Relaxed crystal structures

Ca3Ir4Ge4 (I-43m), relaxed in PBEsol:
{"group": "I-43m", "cell": {"a": 7.557}, "sites": [["Ca", "6b", 0, 0.5, 0.5], ["Ir", "8c", 0.1335, 0.1335, 0.1335], ["Ge", "8c", 0.3124, 0.3124, 0.3124]]}

La2IrGe2 (C2/m), relaxed in r2SCAN:
{"group": "C2/m", "cell": {"a": 11.654, "b": 4.374, "c": 10.711, "beta": 119.38}, "sites": [["La", "4i", 0.9971, 0, 0.3323], ["La", "4i", 0.1809, 0, 0.1003], ["Ir", "4i", 0.2825, 0, 0.622], ["Ge", "4i", 0.334, 0, 0.4232], ["Ge", "4i", 0.4992, 0, 0.1341]]}

La2IrGe2 (C2/m), relaxed in r2SCAN:
{"group": "C2/m", "cell": {"a": 11.388, "b": 4.375, "c": 10.706, "beta": 116.42}, "sites": [["La", "4i", 0.0077, 0, 0.3382], ["La", "4i", 0.1924, 0, 0.1166], ["Ir", "4i", 0.2775, 0, 0.6699], ["Ge", "4i", 0.3247, 0, 0.4447], ["Ge", "4i", 0.4923, 0, 0.1189]]}

La2IrPd3Ge4 (P4mm), relaxed in r2SCAN:
{"group": "P4mm", "cell": {"a": 4.41, "c": 9.938}, "sites": [["La", "1a", 0, 0, 0], ["La", "1b", 0.5, 0.5, 0.4885], ["Ir", "1a", 0, 0, 0.3652], ["Pd", "1b", 0.5, 0.5, 0.1202], ["Pd", "2c", 0.5, 0, 0.7427], ["Ge", "1a", 0, 0, 0.6112], ["Ge", "1b", 0.5, 0.5, 0.8688], ["Ge", "2c", 0.5, 0, 0.2456]]}

La2IrPd3Ge4 (P-4m2), relaxed in r2SCAN:
{"group": "P-4m2", "cell": {"a": 4.338, "c": 10.255}, "sites": [["La", "2g", 0, 0.5, 0.2501], ["Ir", "1a", 0, 0, 0], ["Pd", "1b", 0.5, 0.5, 0], ["Pd", "1c", 0.5, 0.5, 0.5], ["Pd", "1d", 0, 0, 0.5], ["Ge", "2g", 0, 0.5, 0.8766], ["Ge", "2g", 0, 0.5, 0.6263]]}
